Relaxed structures from a DFT study of Ti on Mo's site at the 1/2⟨111⟩ screw dislocation in Mo (Im-3m)

They can include metastable forms and reference structures, such as a clean host or a free molecule. Learned potentials proposed many of the starting structures, and made any amorphous part.

The defect in the dipole's cell (Mo692Ti), relaxed in PBEsol with the first 510 atoms held:
693
Lattice="26.8772 -24.396 1.3538 26.8772 24.396 -1.3538 0 0 8.1315" pbc="T T T"
Mo 27.551 21.079 -1.038
Mo 37.763 12.198 -0.619
Mo 14.741 12.197 -0.55
Mo 18.612 9.994 -0.378
Mo 18.611 14.401 -0.379
Mo 33.944 14.419 -0.445
Mo 18.619 5.584 -0.28
Mo 22.465 7.778 -0.258
Mo 30.125 7.75 -0.296
Mo 26.304 9.98 -0.275
Mo 22.466 12.197 -0.3
Mo 30.128 12.197 -0.337
Mo 26.304 14.414 -0.275
Mo 22.464 16.616 -0.258
Mo 30.125 16.645 -0.294
Mo 26.291 5.543 -0.197
Mo 26.291 18.851 -0.195
Mo 30.104 21.093 -0.162
Mo 18.591 1.157 -0.052
Mo 9.552 3.385 -0.087
Mo 22.445 3.35 -0.132
Mo 26.25 1.105 -0.048
Mo 26.25 23.29 -0.046
Mo 9.573 7.785 0.066
Mo 18.54 -3.298 0.217
Mo 14.756 -1.093 0.219
Mo 13.46 5.582 0.335
Mo 13.452 9.99 0.295
Mo 36.489 14.414 0.348
Mo 4.481 -1.073 0.375
Mo 50.574 -1.123 0.409
Mo 14.707 -5.544 0.492
Mo 8.275 1.167 0.533
Mo 17.328 7.789 0.514
Mo 17.321 12.197 0.467
Mo 32.672 12.197 0.495
Mo 32.671 16.646 0.538
Mo 37.745 -9.991 0.606
Mo 4.43 3.369 0.609
Mo 21.183 9.991 0.593
Mo 28.854 9.975 0.601
Mo 25.027 12.197 0.622
Mo 21.183 14.403 0.593
Mo 28.854 14.42 0.602
Mo 10.887 -7.77 0.749
Mo 13.476 1.164 0.683
Mo 17.332 3.379 0.684
Mo 28.844 5.531 0.683
Mo 21.181 5.573 0.682
Mo 25.023 7.767 0.661
Mo 25.022 16.627 0.661
Mo 21.18 18.821 0.681
Mo 28.843 18.864 0.685
Mo 10.882 -3.336 0.824
Mo 24.998 3.333 0.777
Mo 8.274 5.585 0.841
Mo 24.997 21.062 0.779
Mo 24.946 -1.106 0.948
Mo 21.143 1.14 0.86
Mo 7.066 -5.528 0.996
Mo 28.752 -3.35 1.032
Mo 17.288 -1.068 1.019
Mo 24.905 -18.852 1.096
Mo 24.905 -5.544 1.097
Mo 21.092 -3.304 1.065
Mo 12.16 3.405 1.129
Mo 12.16 7.783 1.13
Mo 32.578 -18.811 1.182
Mo 21.071 -16.646 1.194
Mo 28.732 -16.617 1.158
Mo 24.893 -14.415 1.175
Mo 21.069 -12.198 1.237
Mo 28.731 -12.198 1.2
Mo 24.893 -9.98 1.175
Mo 21.071 -7.75 1.196
Mo 28.732 -7.779 1.159
Mo 49.321 -3.351 1.222
Mo 7.031 -1.067 1.238
Mo 32.585 -14.402 1.279
Mo 17.252 -9.977 1.346
Mo 32.585 -9.994 1.279
Mo 17.254 -5.528 1.26
Mo 16.033 9.992 1.327
Mo 35.216 12.198 1.302
Mo 16.033 14.403 1.326
Mo 35.217 16.638 1.335
Mo 36.455 -12.198 1.45
Mo 13.438 -3.337 1.432
Mo 3.176 1.141 1.397
Mo 16.046 5.584 1.418
Mo 31.4 9.973 1.448
Mo 31.4 14.422 1.449
Mo 13.434 -12.198 1.52
Mo 13.433 -7.771 1.506
Mo 19.9 7.787 1.502
Mo 23.747 9.985 1.53
Mo 19.897 12.197 1.456
Mo 27.58 12.197 1.513
Mo 23.747 14.409 1.53
Mo 19.899 16.607 1.502
Mo 31.394 18.871 1.538
Mo 40.328 -9.991 1.648
Mo 10.846 1.166 1.581
Mo 6.988 3.379 1.576
Mo 19.891 3.368 1.649
Mo 23.737 5.558 1.61
Mo 27.576 7.757 1.552
Mo 27.576 16.637 1.553
Mo 23.736 18.836 1.611
Mo 16.045 1.166 1.726
Mo 27.551 3.316 1.671
Mo 27.551 21.079 1.672
Mo 27.5 -23.273 1.845
Mo 9.613 -5.544 1.763
Mo 27.5 -1.123 1.845
Mo 23.697 1.122 1.766
Mo 23.645 -21.079 1.938
Mo 23.645 -3.317 1.94
Mo 19.838 -1.074 1.882
Mo 10.861 5.582 1.923
Mo 27.46 -18.837 2
Mo 27.46 -5.559 2.001
Mo 5.78 -3.297 2.04
Mo 9.564 -1.092 2.039
Mo 23.621 -16.638 2.058
Mo 31.297 -16.608 2.109
Mo 27.449 -14.409 2.081
Mo 23.616 -12.198 2.098
Mo 27.449 -9.986 2.081
Mo 23.62 -7.758 2.059
Mo 31.297 -7.788 2.109
Mo 19.802 -5.525 2.075
Mo 15.989 -3.308 2.129
Mo 37.763 12.198 2.091
Mo 19.796 -14.423 2.162
Mo 31.3 -12.198 2.155
Mo 19.796 -9.974 2.163
Mo 1.927 -1.089 2.201
Mo 14.747 7.785 2.193
Mo 14.741 12.197 2.161
Mo 35.164 -14.403 2.285
Mo 15.981 -12.198 2.309
Mo 35.163 -9.993 2.284
Mo 15.98 -7.759 2.277
Mo 51.823 1.105 2.303
Mo 5.729 1.157 2.31
Mo 14.768 3.384 2.347
Mo 18.612 9.994 2.332
Mo 18.611 14.401 2.332
Mo 33.944 14.419 2.266
Mo 18.619 5.584 2.431
Mo 30.125 7.75 2.415
Mo 26.304 9.98 2.436
Mo 22.466 12.197 2.411
Mo 30.128 12.197 2.373
Mo 26.304 14.414 2.436
Mo 30.125 16.645 2.417
Mo 39.037 -12.198 2.483
Mo 12.16 -9.986 2.483
Mo 12.16 -5.555 2.483
Mo 12.159 -1.109 2.486
Mo 26.291 5.543 2.514
Mo 22.465 7.778 2.452
Mo 22.464 16.616 2.452
Mo 26.291 18.851 2.515
Mo 30.104 21.093 2.549
Mo 9.552 3.385 2.624
Mo 22.445 3.35 2.579
Mo 26.25 1.105 2.663
Mo 18.591 1.157 2.659
Mo 26.25 23.29 2.665
Mo 26.199 -21.062 2.832
Mo 8.331 -3.307 2.838
Mo 26.198 -3.333 2.834
Mo 22.392 -1.089 2.766
Mo 9.573 7.785 2.777
Mo 22.353 -18.865 2.926
Mo 30.016 -18.822 2.929
Mo 26.174 -16.628 2.949
Mo 26.174 -7.768 2.95
Mo 30.016 -5.574 2.929
Mo 22.352 -5.531 2.928
Mo 18.54 -3.298 2.928
Mo 14.756 -1.093 2.93
Mo 22.342 -14.42 3.009
Mo 30.013 -14.404 3.018
Mo 26.17 -12.198 2.989
Mo 22.342 -9.975 3.01
Mo 30.013 -9.992 3.018
Mo 13.46 5.582 3.046
Mo 13.452 9.99 3.005
Mo 33.869 -16.606 3.099
Mo 18.525 -12.198 3.116
Mo 33.875 -12.198 3.144
Mo 18.525 -7.75 3.074
Mo 4.481 -1.073 3.086
Mo 50.574 -1.123 3.12
Mo 36.489 14.414 3.059
Mo 14.707 -5.544 3.203
Mo 8.275 1.167 3.243
Mo 17.328 7.789 3.224
Mo 17.321 12.197 3.178
Mo 32.672 12.197 3.205
Mo 32.671 16.646 3.249
Mo 37.745 -14.406 3.317
Mo 14.708 -9.982 3.263
Mo 37.745 -9.991 3.316
Mo 4.43 3.369 3.32
Mo 21.183 9.991 3.303
Mo 28.854 9.975 3.312
Mo 25.027 12.197 3.332
Mo 21.183 14.403 3.303
Mo 28.854 14.42 3.313
Mo 13.476 1.164 3.394
Mo 17.332 3.379 3.394
Mo 28.844 5.531 3.393
Mo 21.181 5.573 3.393
Mo 25.023 7.767 3.371
Mo 25.022 16.627 3.372
Mo 21.18 18.821 3.392
Mo 28.844 18.864 3.396
Mo 10.887 -7.77 3.459
Mo 10.882 -3.336 3.535
Mo 24.998 3.333 3.488
Mo 24.997 21.062 3.489
Mo 21.143 1.14 3.571
Mo 8.274 5.585 3.552
Mo 28.753 -21.045 3.743
Mo 7.066 -5.528 3.707
Mo 28.752 -3.35 3.743
Mo 17.288 -1.068 3.73
Mo 24.946 -1.106 3.658
Mo 24.905 -18.852 3.806
Mo 24.905 -5.544 3.808
Mo 21.092 -3.304 3.775
Mo 12.16 3.405 3.839
Mo 12.16 7.783 3.84
Mo 32.578 -18.811 3.893
Mo 21.071 -16.646 3.905
Mo 28.732 -16.617 3.869
Mo 24.893 -14.415 3.885
Mo 21.069 -12.198 3.948
Mo 28.731 -12.198 3.911
Mo 24.893 -9.98 3.886
Mo 21.071 -7.75 3.906
Mo 28.732 -7.779 3.869
Mo 49.321 -3.351 3.932
Mo 7.031 -1.067 3.949
Mo 32.585 -14.402 3.989
Mo 32.585 -9.994 3.989
Mo 17.254 -5.528 3.97
Mo 16.033 9.992 4.037
Mo 35.216 12.198 4.013
Mo 16.033 14.403 4.036
Mo 35.217 16.638 4.045
Mo 17.253 -9.977 4.056
Mo 13.438 -3.337 4.143
Mo 3.176 1.141 4.108
Mo 16.046 5.584 4.129
Mo 13.434 -12.198 4.23
Mo 36.455 -12.198 4.161
Mo 13.433 -7.771 4.217
Mo 19.9 7.787 4.213
Mo 23.747 9.985 4.24
Mo 31.4 9.973 4.158
Mo 19.897 12.197 4.166
Mo 27.58 12.197 4.223
Mo 23.747 14.409 4.24
Mo 31.4 14.422 4.159
Mo 19.899 16.607 4.212
Mo 31.394 18.871 4.248
Mo 10.846 1.166 4.292
Mo 6.988 3.379 4.286
Mo 23.737 5.558 4.321
Mo 27.576 7.757 4.262
Mo 27.576 16.637 4.264
Mo 23.736 18.836 4.321
Mo 40.328 -9.991 4.359
Mo 16.045 1.166 4.437
Mo 27.551 3.316 4.381
Mo 19.891 3.368 4.359
Mo 27.551 21.079 4.383
Mo 9.613 -5.544 4.473
Mo 23.697 1.122 4.476
Mo 27.5 -23.273 4.556
Mo 23.645 -21.079 4.649
Mo 19.838 -1.074 4.593
Mo 27.5 -1.123 4.556
Mo 10.861 5.582 4.634
Mo 27.46 -18.837 4.71
Mo 27.46 -5.559 4.711
Mo 23.645 -3.317 4.651
Mo 9.564 -1.092 4.749
Mo 23.621 -16.638 4.768
Mo 31.297 -16.608 4.82
Mo 27.449 -14.409 4.792
Mo 23.616 -12.198 4.809
Mo 27.449 -9.986 4.792
Mo 23.62 -7.758 4.77
Mo 31.297 -7.788 4.819
Mo 19.802 -5.525 4.785
Mo 5.78 -3.298 4.751
Mo 15.989 -3.308 4.839
Mo 37.763 12.198 4.802
Mo 19.796 -14.423 4.873
Mo 31.3 -12.198 4.865
Mo 19.796 -9.974 4.874
Mo 1.927 -1.089 4.911
Mo 14.747 7.785 4.903
Mo 14.741 12.197 4.871
Mo 35.164 -14.403 4.996
Mo 15.981 -12.198 5.019
Mo 35.163 -9.993 4.995
Mo 15.98 -7.759 4.987
Mo 51.823 1.105 5.013
Mo 5.729 1.157 5.021
Mo 18.612 9.994 5.043
Mo 18.611 14.401 5.042
Mo 33.944 14.419 4.976
Mo 14.768 3.384 5.058
Mo 18.619 5.584 5.141
Mo 30.125 7.75 5.125
Mo 26.304 9.98 5.146
Mo 22.466 12.197 5.121
Mo 30.128 12.197 5.084
Mo 26.304 14.414 5.146
Mo 30.125 16.645 5.127
Mo 39.037 -12.198 5.193
Mo 12.16 -9.986 5.193
Mo 12.16 -5.555 5.193
Mo 12.159 -1.109 5.196
Mo 26.291 5.543 5.224
Mo 22.465 7.778 5.163
Mo 22.464 16.616 5.163
Mo 26.291 18.851 5.226
Mo 9.552 3.385 5.334
Mo 22.445 3.35 5.289
Mo 30.104 21.093 5.259
Mo 26.25 1.105 5.373
Mo 18.591 1.157 5.369
Mo 26.25 23.29 5.375
Mo 26.199 -21.062 5.543
Mo 8.331 -3.307 5.549
Mo 26.198 -3.333 5.544
Mo 22.392 -1.089 5.476
Mo 9.573 7.785 5.487
Mo 22.353 -18.865 5.636
Mo 30.016 -18.822 5.64
Mo 30.016 -5.574 5.639
Mo 22.352 -5.531 5.639
Mo 18.54 -3.298 5.638
Mo 14.756 -1.093 5.64
Mo 26.174 -16.628 5.66
Mo 22.342 -14.42 5.719
Mo 30.013 -14.404 5.729
Mo 26.17 -12.198 5.7
Mo 22.342 -9.975 5.72
Mo 30.013 -9.992 5.729
Mo 26.174 -7.768 5.661
Mo 13.452 9.99 5.716
Mo 33.869 -16.606 5.809
Mo 18.525 -12.198 5.827
Mo 18.525 -7.75 5.785
Mo 4.481 -1.073 5.796
Mo 50.574 -1.123 5.83
Mo 13.46 5.582 5.756
Mo 36.489 14.414 5.769
Mo 33.875 -12.198 5.854
Mo 14.707 -5.544 5.913
Mo 17.328 7.789 5.935
Mo 17.321 12.197 5.888
Mo 32.672 12.197 5.916
Mo 37.745 -14.406 6.027
Mo 14.708 -9.982 5.973
Mo 37.745 -9.991 6.027
Mo 8.275 1.167 5.954
Mo 4.43 3.369 6.03
Mo 21.183 9.991 6.014
Mo 28.854 9.975 6.022
Mo 25.027 12.197 6.043
Mo 21.183 14.403 6.014
Mo 28.854 14.42 6.024
Mo 32.671 16.646 5.96
Mo 13.476 1.164 6.105
Mo 17.332 3.379 6.105
Mo 28.844 5.531 6.104
Mo 21.181 5.573 6.103
Mo 25.023 7.767 6.082
Mo 25.022 16.627 6.083
Mo 21.18 18.821 6.103
Mo 28.844 18.864 6.107
Mo 10.887 -7.77 6.17
Mo 10.882 -3.336 6.245
Mo 24.998 3.333 6.198
Mo 24.997 21.062 6.2
Mo 21.143 1.14 6.281
Mo 8.274 5.585 6.262
Mo 7.066 -5.528 6.417
Mo 17.288 -1.068 6.44
Mo 24.946 -1.106 6.369
Mo 28.753 -21.045 6.454
Mo 24.905 -18.852 6.517
Mo 24.905 -5.544 6.518
Mo 28.752 -3.35 6.453
Mo 21.092 -3.304 6.486
Mo 32.578 -18.811 6.603
Mo 21.071 -16.646 6.615
Mo 28.732 -16.617 6.579
Mo 24.893 -14.415 6.596
Mo 28.731 -12.198 6.621
Mo 24.893 -9.98 6.596
Mo 21.071 -7.75 6.617
Mo 28.732 -7.779 6.58
Mo 49.321 -3.351 6.643
Mo 12.16 3.405 6.55
Mo 12.16 7.783 6.551
Mo 32.585 -14.402 6.7
Mo 21.069 -12.198 6.658
Mo 32.585 -9.994 6.7
Mo 17.254 -5.528 6.681
Mo 7.031 -1.067 6.659
Mo 16.033 9.992 6.748
Mo 35.216 12.198 6.724
Mo 16.033 14.403 6.747
Mo 17.253 -9.977 6.767
Mo 3.176 1.141 6.819
Mo 16.046 5.584 6.839
Mo 35.217 16.638 6.756
Mo 13.434 -12.198 6.941
Mo 36.455 -12.198 6.871
Mo 13.433 -7.771 6.927
Mo 13.438 -3.337 6.854
Mo 19.9 7.787 6.924
Mo 31.4 9.973 6.869
Mo 19.897 12.197 6.877
Mo 27.58 12.197 6.934
Mo 31.4 14.422 6.87
Mo 19.899 16.607 6.923
Mo 10.846 1.166 7.003
Mo 6.988 3.379 6.997
Mo 23.737 5.558 7.032
Mo 27.576 7.757 6.973
Mo 23.747 9.985 6.951
Mo 23.747 14.409 6.951
Mo 27.576 16.637 6.974
Mo 23.736 18.836 7.032
Mo 31.394 18.871 6.959
Mo 40.328 -9.991 7.069
Mo 16.045 1.166 7.148
Mo 27.551 3.316 7.092
Mo 19.891 3.368 7.07
Mo 9.613 -5.544 7.184
Mo 23.697 1.122 7.187
Mo 27.5 -23.273 7.266
Mo 19.838 -1.074 7.304
Mo 27.5 -1.123 7.266
Mo 10.861 5.582 7.345
Mo 23.645 -21.079 7.359
Mo 27.46 -18.837 7.421
Mo 27.46 -5.559 7.421
Mo 23.645 -3.317 7.361
Mo 23.621 -16.638 7.479
Mo 31.297 -16.608 7.53
Mo 27.449 -14.409 7.502
Mo 23.616 -12.198 7.519
Mo 27.449 -9.986 7.502
Mo 23.62 -7.758 7.48
Mo 31.297 -7.788 7.529
Mo 19.802 -5.525 7.496
Mo 5.78 -3.297 7.462
Mo 15.989 -3.308 7.55
Mo 9.564 -1.092 7.46
Mo 19.796 -14.423 7.583
Mo 31.3 -12.198 7.575
Mo 19.796 -9.974 7.584
Mo 1.927 -1.089 7.622
Mo 14.747 7.785 7.614
Mo 35.164 -14.403 7.705
Mo 15.981 -12.198 7.729
Mo 35.163 -9.993 7.705
Mo 15.98 -7.759 7.698
Mo 51.823 1.105 7.724
Mo 5.729 1.157 7.732
Mo 14.768 3.384 7.769
Mo 39.037 -12.198 7.903
Mo 12.16 -9.986 7.904
Mo 12.16 -5.555 7.904
Mo 12.159 -1.109 7.907
Mo 22.392 -1.089 8.187
Mo 26.199 -21.062 8.253
Mo 22.353 -18.865 8.346
Mo 30.016 -5.574 8.349
Mo 22.352 -5.531 8.349
Mo 8.33 -3.307 8.26
Mo 26.198 -3.333 8.254
Mo 30.016 -18.822 8.35
Mo 26.174 -16.628 8.37
Mo 22.342 -14.42 8.429
Mo 30.013 -14.404 8.439
Mo 26.17 -12.198 8.41
Mo 22.342 -9.975 8.43
Mo 30.013 -9.992 8.439
Mo 26.174 -7.768 8.371
Mo 33.869 -16.606 8.519
Mo 18.525 -12.198 8.537
Mo 18.525 -7.75 8.495
Mo 33.875 -12.198 8.564
Mo 37.745 -14.406 8.737
Mo 14.708 -9.982 8.684
Mo 28.753 -21.045 9.164
Mo 33.944 9.976 -0.444
Mo 30.104 3.304 -0.164
Mo 44.13 5.527 -0.095
Mo 40.317 3.335 0.076
Mo 33.863 -3.381 0.216
Mo 37.718 -1.159 0.195
Mo 40.31 7.769 0.153
Mo 46.767 -3.369 0.291
Mo 36.489 9.982 0.348
Mo 42.923 -1.17 0.366
Mo 36.49 5.546 0.403
Mo 46.713 1.073 0.525
Mo 32.672 7.75 0.537
Mo 37.737 -5.583 0.564
Mo 36.437 1.096 0.667
Mo 32.657 3.296 0.683
Mo 46.68 5.524 0.719
Mo 41.624 -7.786 0.834
Mo 28.804 1.088 0.845
Mo 42.868 3.309 0.774
Mo 42.855 7.756 0.922
Mo 41.646 -3.386 0.992
Mo 32.605 -1.158 0.952
Mo 45.495 -5.585 1.073
Ti 39.036 1.115 1.126
Mo 39.036 5.559 1.128
Mo 39.037 9.986 1.129
Mo 32.578 -5.585 1.179
Mo 17.254 -14.419 1.345
Mo 36.427 -3.385 1.259
Mo 45.468 -1.158 1.301
Mo 35.218 7.756 1.334
Mo 36.45 -7.785 1.418
Mo 49.27 1.088 1.41
Mo 35.206 3.31 1.48
Mo 31.395 5.524 1.535
Mo 41.638 1.095 1.585
Mo 45.416 3.296 1.571
Mo 40.337 -5.583 1.689
Mo 31.361 1.073 1.728
Mo 44.204 -7.791 1.866
Mo 35.151 -1.169 1.886
Mo 41.583 5.546 1.853
Mo 41.585 9.981 1.909
Mo 31.306 -3.369 1.962
Mo 44.211 -3.381 2.036
Mo 40.353 -1.16 2.053
Mo 37.764 7.77 2.104
Mo 35.151 -5.584 2.191
Mo 48.02 -1.142 2.214
Mo 37.757 3.336 2.179
Mo 33.944 9.977 2.265
Mo 44.156 1.065 2.368
Mo 47.969 3.303 2.419
Mo 33.944 5.527 2.35
Mo 39.037 -7.783 2.482
Mo 39.036 -3.407 2.484
Mo 30.105 3.303 2.546
Mo 33.908 1.065 2.593
Mo 44.131 5.527 2.615
Mo 42.923 -5.587 2.771
Mo 30.054 -1.141 2.751
Mo 40.308 3.332 2.784
Mo 33.864 -3.379 2.925
Mo 37.717 -1.146 2.892
Mo 40.311 7.771 2.863
Mo 46.767 -3.369 3.002
Mo 18.525 -16.646 3.073
Mo 33.869 -7.79 3.097
Mo 42.925 -1.173 3.082
Mo 36.495 5.539 3.113
Mo 36.489 9.982 3.058
Mo 46.717 1.073 3.237
Mo 32.672 7.75 3.247
Mo 37.737 -5.581 3.274
Mo 36.448 1.098 3.385
Mo 32.657 3.297 3.393
Mo 46.68 5.524 3.43
Mo 41.624 -7.786 3.545
Mo 42.865 3.31 3.487
Mo 28.805 1.088 3.555
Mo 42.857 7.758 3.634
Mo 41.646 -3.385 3.699
Mo 32.606 -1.157 3.663
Mo 45.495 -5.586 3.783
Mo 39.039 5.56 3.841
Mo 39.037 9.985 3.84
Mo 32.578 -5.585 3.89
Mo 39.032 1.111 3.87
Mo 36.43 -3.383 3.969
Mo 45.465 -1.156 4.009
Mo 35.216 7.76 4.045
Mo 17.253 -14.42 4.055
Mo 36.45 -7.785 4.129
Mo 49.269 1.088 4.12
Mo 35.207 3.306 4.192
Mo 31.394 5.524 4.246
Mo 41.631 1.088 4.286
Mo 45.415 3.295 4.28
Mo 40.336 -5.583 4.398
Mo 31.359 1.073 4.439
Mo 44.205 -7.791 4.577
Mo 35.152 -1.168 4.594
Mo 41.584 5.545 4.561
Mo 41.586 9.983 4.619
Mo 31.307 -3.368 4.673
Mo 44.21 -3.381 4.748
Mo 40.354 -1.171 4.757
Mo 37.763 7.77 4.812
Mo 35.151 -5.584 4.902
Mo 48.022 -1.142 4.925
Mo 37.758 3.343 4.889
Mo 33.944 9.977 4.976
Mo 44.164 1.067 5.082
Mo 47.97 3.303 5.13
Mo 33.944 5.527 5.06
Mo 39.037 -7.785 5.192
Mo 39.037 -3.41 5.193
Mo 33.91 1.067 5.303
Mo 30.104 3.304 5.256
Mo 44.129 5.527 5.327
Mo 42.922 -5.585 5.482
Mo 30.053 -1.141 5.46
Mo 40.316 3.342 5.497
Mo 33.864 -3.381 5.635
Mo 37.718 -1.168 5.622
Mo 40.311 7.77 5.576
Mo 46.766 -3.368 5.711
Mo 18.526 -16.646 5.783
Mo 33.869 -7.791 5.807
Mo 42.922 -1.169 5.789
Mo 36.49 5.546 5.827
Mo 36.489 9.983 5.77
Mo 46.715 1.072 5.946
Mo 37.737 -5.583 5.986
Mo 32.671 7.75 5.958
Mo 36.443 1.091 6.099
Mo 32.658 3.296 6.105
Mo 46.68 5.524 6.14
Mo 42.866 3.305 6.194
Mo 41.624 -7.786 6.255
Mo 28.805 1.088 6.266
Mo 42.858 7.76 6.344
Mo 41.644 -3.384 6.413
Mo 32.608 -1.155 6.376
Mo 45.495 -5.586 6.494
Mo 39.042 1.111 6.513
Mo 39.034 5.56 6.547
Mo 39.037 9.985 6.549
Mo 32.578 -5.585 6.6
Mo 36.428 -3.385 6.683
Mo 45.468 -1.158 6.721
Mo 17.253 -14.42 6.766
Mo 36.45 -7.785 6.839
Mo 49.269 1.088 6.831
Mo 35.217 7.759 6.754
Mo 35.209 3.311 6.899
Mo 41.625 1.096 7
Mo 45.417 3.297 6.992
Mo 31.395 5.524 6.956
Mo 40.336 -5.582 7.111
Mo 31.357 1.074 7.148
Mo 44.204 -7.79 7.287
Mo 35.148 -1.172 7.301
Mo 41.578 5.538 7.274
Mo 41.585 9.982 7.33
Mo 31.306 -3.368 7.382
Mo 44.21 -3.38 7.458
Mo 40.354 -1.149 7.486
Mo 37.763 7.771 7.525
Mo 35.15 -5.586 7.612
Mo 48.021 -1.142 7.635
Mo 37.766 3.333 7.603
Mo 44.166 1.065 7.792
Mo 47.969 3.303 7.84
Mo 33.943 5.527 7.772
Mo 39.037 -7.783 7.902
Mo 39.039 -3.408 7.902
Mo 33.918 1.065 8.017
Mo 42.923 -5.585 8.192
Mo 30.054 -1.141 8.172
Mo 18.525 -16.647 8.494
Mo 33.869 -7.79 8.518
